Relaxed structures: I4/mmm TaNi2(001) on P63/mmc PdTe(10-10)

12 cells of TaNi2(001) on 5 of PdTe(10-10), with [2-10] along [1-21-3]; the film is strained by +1.8% and −0.9% in the plane and −0.2% along its normal. The learned potential PET-MAD placed the film on the substrate, for up to three pairs of terminations. DFT then relaxed up to 6 Å on each side of the interface, with the rest of the substrate held and the rest of the film rigid, and the same atoms of each slab alone.

The interface (72 Ni, 40 Pd, 36 Ta and 40 Te atoms), relaxed in r2SCAN+rVV10:
188
Lattice="4.1701 5.7084 0 -12.5102 11.4168 0 0 0 38.4" pbc="T T F"
Te 0.007 1.414 6.813
Te -4.163 7.123 6.813
Te 0.007 7.123 6.813
Te -8.333 12.831 6.813
Te -4.163 12.831 6.813
Pd -2.078 2.82 8.012
Pd -6.25 5.717 8.018
Pd -2.08 5.717 8.018
Pd 2.09 5.717 8.018
Pd -6.248 8.528 8.012
Pd -2.078 8.528 8.012
Pd -10.42 11.426 8.018
Pd -6.25 11.426 8.018
Pd -10.418 14.237 8.012
Pd -6.248 14.237 8.012
Te -4.165 4.269 9.032
Te 0.005 4.269 9.032
Te -8.335 9.978 9.032
Te -4.165 9.978 9.032
Te -8.335 15.686 9.032
Te -6.254 7.13 10.409
Te -2.084 7.13 10.409
Te 2.086 7.13 10.409
Te -10.424 12.839 10.409
Te -6.254 12.839 10.409
Pd -0.001 2.861 11.54
Pd -4.17 5.695 11.538
Pd 0 5.695 11.538
Pd -8.341 8.569 11.54
Pd -4.171 8.569 11.54
Pd -0.001 8.569 11.54
Pd -8.34 11.403 11.538
Pd -4.17 11.403 11.538
Pd -8.341 14.278 11.54
Pd -8.34 17.112 11.538
Te -2.085 4.281 12.736
Te 2.085 4.281 12.736
Te -10.425 9.99 12.736
Te -6.255 9.99 12.736
Te -2.085 9.99 12.736
Te 0 1.427 13.94
Te -4.17 7.136 13.94
Te 0 7.136 13.94
Te -8.34 12.844 13.94
Te -4.17 12.844 13.94
Pd -2.079 2.795 15.143
Pd 2.117 2.916 15.058
Pd -2.015 5.654 15.095
Pd -6.219 11.465 15.08
Pd 2.066 5.708 15.173
Pd -6.304 5.758 15.158
Pd -6.136 8.628 15.203
Pd -2.254 8.552 15.207
Pd -10.449 11.397 15.153
Pd -6.204 14.268 15.258
Te -4.247 4.199 16.128
Te -0.03 4.184 16.292
Te -4.181 10.136 16.357
Te -8.278 10.224 16.424
Te -8.285 15.645 16.388
Te -10.524 12.984 17.296
Te -2.188 6.908 17.431
Te 1.942 6.946 17.593
Te -6.262 7.216 17.587
Te -6.071 13.36 17.884
Pd -4.361 5.58 18.436
Pd -0.137 8.364 18.367
Pd -0.281 2.721 18.608
Pd -8.269 11.97 18.631
Pd -7.999 14.757 19.044
Pd 3.438 5.857 19.594
Te -2.197 9.405 19.734
Te -6.034 10.39 19.737
Te -2.514 4.215 19.775
Pd -0.489 6.173 19.842
Pd -8.731 8.877 19.824
Te 1.773 3.769 19.878
Pd -4.595 7.798 19.865
Te -10.497 11.279 19.911
Pd -3.179 12.039 19.898
Ni 0.511 1.509 21.334
Ni -0.639 4.044 21.347
Ni -5.147 5.508 21.27
Ni -2.464 7.001 21.3
Ni 0.264 8.312 21.294
Ni -8.02 11.136 21.3
Ni -5.347 12.47 21.333
Ni -9.286 13.758 21.323
Ni -6.742 15.051 21.345
Ni 1.6 5.691 21.4
Ni -6.641 8.416 21.373
Ni -4.02 9.854 21.379
Ta -8.69 16.212 22.443
Ta -1.696 1.976 22.54
Ta -3.086 4.797 22.568
Ta -0.375 6.253 22.648
Ta -4.553 7.625 22.597
Ta -8.76 8.956 22.576
Ta -1.761 9.078 22.616
Ta -3.134 11.925 22.58
Ta -5.977 10.448 22.726
Ta -10.118 11.82 22.689
Ta -7.328 13.184 22.712
Ta 1.184 3.385 22.763
Ni 0.289 1.165 23.88
Ni -1.021 4.076 23.886
Ni -5.186 5.484 23.861
Ni 1.789 5.587 23.9
Ni -2.481 6.931 23.894
Ni -6.672 8.299 23.919
Ni 0.361 8.384 23.867
Ni -3.826 9.767 23.902
Ni -8.071 11.077 23.932
Ni -5.16 12.589 23.927
Ni -9.314 14.044 23.927
Ni -6.677 15.411 23.884
Ni -1.74 1.961 25.176
Ni 1.045 3.338 25.22
Ni -3.119 4.777 25.171
Ni -0.351 6.212 25.193
Ni -4.547 7.626 25.19
Ni -8.738 9.015 25.197
Ni -1.739 9.051 25.179
Ni -5.925 10.468 25.215
Ni -10.111 11.91 25.195
Ni -3.104 11.875 25.195
Ni -7.284 13.271 25.216
Ni -8.706 16.186 25.154
Ta 0.339 1.195 26.501
Ta -1.051 4.05 26.501
Ta -5.221 5.477 26.501
Ta 1.729 5.477 26.501
Ta -2.441 6.904 26.501
Ta -6.611 8.331 26.501
Ta 0.339 8.331 26.501
Ta -3.831 9.758 26.501
Ta -8.001 11.185 26.501
Ta -5.221 12.612 26.501
Ta -9.391 14.039 26.501
Ta -6.611 15.466 26.501
Ni -1.747 1.909 27.802
Ni 1.033 3.336 27.802
Ni -3.137 4.763 27.802
Ni -0.357 6.19 27.802
Ni -4.527 7.617 27.802
Ni -8.697 9.044 27.802
Ni -1.747 9.044 27.802
Ni -5.918 10.472 27.802
Ni -10.088 11.899 27.802
Ni -3.137 11.899 27.802
Ni -7.308 13.326 27.802
Ni -8.697 16.18 27.802
Ni 0.336 1.196 29.066
Ni -1.054 4.05 29.066
Ni -5.224 5.477 29.066
Ni 1.726 5.477 29.066
Ni -2.444 6.904 29.066
Ni -6.614 8.331 29.066
Ni 0.336 8.331 29.066
Ni -3.834 9.758 29.066
Ni -8.004 11.186 29.066
Ni -5.224 12.613 29.066
Ni -9.394 14.04 29.066
Ni -6.614 15.467 29.066
Ta -1.751 1.904 30.413
Ta 1.029 3.331 30.413
Ta -3.141 4.758 30.413
Ta -0.361 6.186 30.413
Ta -4.531 7.613 30.413
Ta -8.701 9.04 30.413
Ta -1.751 9.04 30.413
Ta -5.921 10.467 30.413
Ta -10.091 11.894 30.413
Ta -3.141 11.894 30.413
Ta -7.311 13.321 30.413
Ta -8.701 16.175 30.413
Ni 0.333 1.191 31.628
Ni -1.057 4.046 31.628
Ni -5.227 5.473 31.628
Ni 1.723 5.473 31.628
Ni -2.447 6.9 31.628
Ni -6.617 8.327 31.628
Ni 0.333 8.327 31.628
Ni -3.837 9.754 31.628
Ni -8.007 11.181 31.628
Ni -5.227 12.608 31.628
Ni -9.397 14.035 31.628
Ni -6.617 15.462 31.628

The strained slab of I4/mmm TaNi2(001) alone (72 Ni and 36 Ta atoms), relaxed in r2SCAN+rVV10:
108
Lattice="4.1701 5.7084 0 -12.5102 11.4168 0 0 0 24" pbc="T T F"
Ni 0.341 1.191 6.877
Ni -1.049 4.045 6.877
Ni -5.219 5.472 6.877
Ni 1.731 5.472 6.877
Ni -2.439 6.899 6.877
Ni -6.609 8.326 6.877
Ni 0.341 8.326 6.877
Ni -3.829 9.753 6.877
Ni -7.999 11.181 6.877
Ni -5.219 12.608 6.877
Ni -9.389 14.035 6.877
Ni -6.609 15.462 6.877
Ta -1.744 1.904 8.106
Ta 1.036 3.331 8.106
Ta -3.134 4.758 8.107
Ta -0.354 6.186 8.106
Ta -4.524 7.613 8.106
Ta -8.694 9.04 8.106
Ta -1.744 9.04 8.107
Ta -5.914 10.467 8.106
Ta -10.084 11.894 8.106
Ta -3.134 11.894 8.106
Ta -7.304 13.321 8.107
Ta -8.694 16.175 8.106
Ni 0.341 1.191 9.421
Ni -1.049 4.045 9.421
Ni -5.219 5.472 9.421
Ni 1.731 5.472 9.421
Ni -2.439 6.899 9.421
Ni -6.609 8.326 9.421
Ni 0.341 8.326 9.421
Ni -3.829 9.754 9.421
Ni -7.999 11.181 9.421
Ni -5.219 12.608 9.421
Ni -9.389 14.035 9.421
Ni -6.609 15.462 9.421
Ni -1.744 1.904 10.69
Ni 1.037 3.331 10.69
Ni -3.134 4.758 10.69
Ni -0.354 6.186 10.69
Ni -4.524 7.613 10.69
Ni -8.694 9.04 10.69
Ni -1.743 9.04 10.69
Ni -5.914 10.467 10.69
Ni -10.084 11.894 10.69
Ni -3.134 11.894 10.69
Ni -7.304 13.321 10.69
Ni -8.694 16.175 10.69
Ta 0.342 1.19 12.001
Ta -1.048 4.045 12.001
Ta -5.219 5.472 12.001
Ta 1.732 5.472 12.001
Ta -2.439 6.899 12.001
Ta -6.609 8.326 12.001
Ta 0.342 8.326 12.001
Ta -3.829 9.753 12.001
Ta -7.999 11.18 12.001
Ta -5.219 12.607 12.001
Ta -9.389 14.034 12.001
Ta -6.609 15.461 12.001
Ni -1.745 1.904 13.302
Ni 1.035 3.331 13.302
Ni -3.135 4.758 13.302
Ni -0.355 6.185 13.302
Ni -4.525 7.612 13.302
Ni -8.695 9.04 13.302
Ni -1.745 9.04 13.302
Ni -5.915 10.467 13.302
Ni -10.085 11.894 13.302
Ni -3.135 11.894 13.302
Ni -7.305 13.321 13.302
Ni -8.695 16.175 13.302
Ni 0.339 1.191 14.566
Ni -1.051 4.045 14.566
Ni -5.221 5.472 14.566
Ni 1.729 5.472 14.566
Ni -2.441 6.899 14.566
Ni -6.611 8.326 14.566
Ni 0.339 8.326 14.566
Ni -3.831 9.754 14.566
Ni -8.001 11.181 14.566
Ni -5.221 12.608 14.566
Ni -9.391 14.035 14.566
Ni -6.611 15.462 14.566
Ta -1.749 1.899 15.912
Ta 1.031 3.326 15.912
Ta -3.139 4.753 15.912
Ta -0.359 6.181 15.912
Ta -4.529 7.608 15.912
Ta -8.699 9.035 15.912
Ta -1.749 9.035 15.912
Ta -5.919 10.462 15.912
Ta -10.089 11.889 15.912
Ta -3.139 11.889 15.912
Ta -7.309 13.316 15.912
Ta -8.699 16.17 15.912
Ni 0.336 1.186 17.128
Ni -1.054 4.041 17.128
Ni -5.224 5.468 17.128
Ni 1.726 5.468 17.128
Ni -2.444 6.895 17.128
Ni -6.614 8.322 17.128
Ni 0.336 8.322 17.128
Ni -3.834 9.749 17.128
Ni -8.004 11.176 17.128
Ni -5.224 12.603 17.128
Ni -9.395 14.03 17.128
Ni -6.614 15.457 17.128
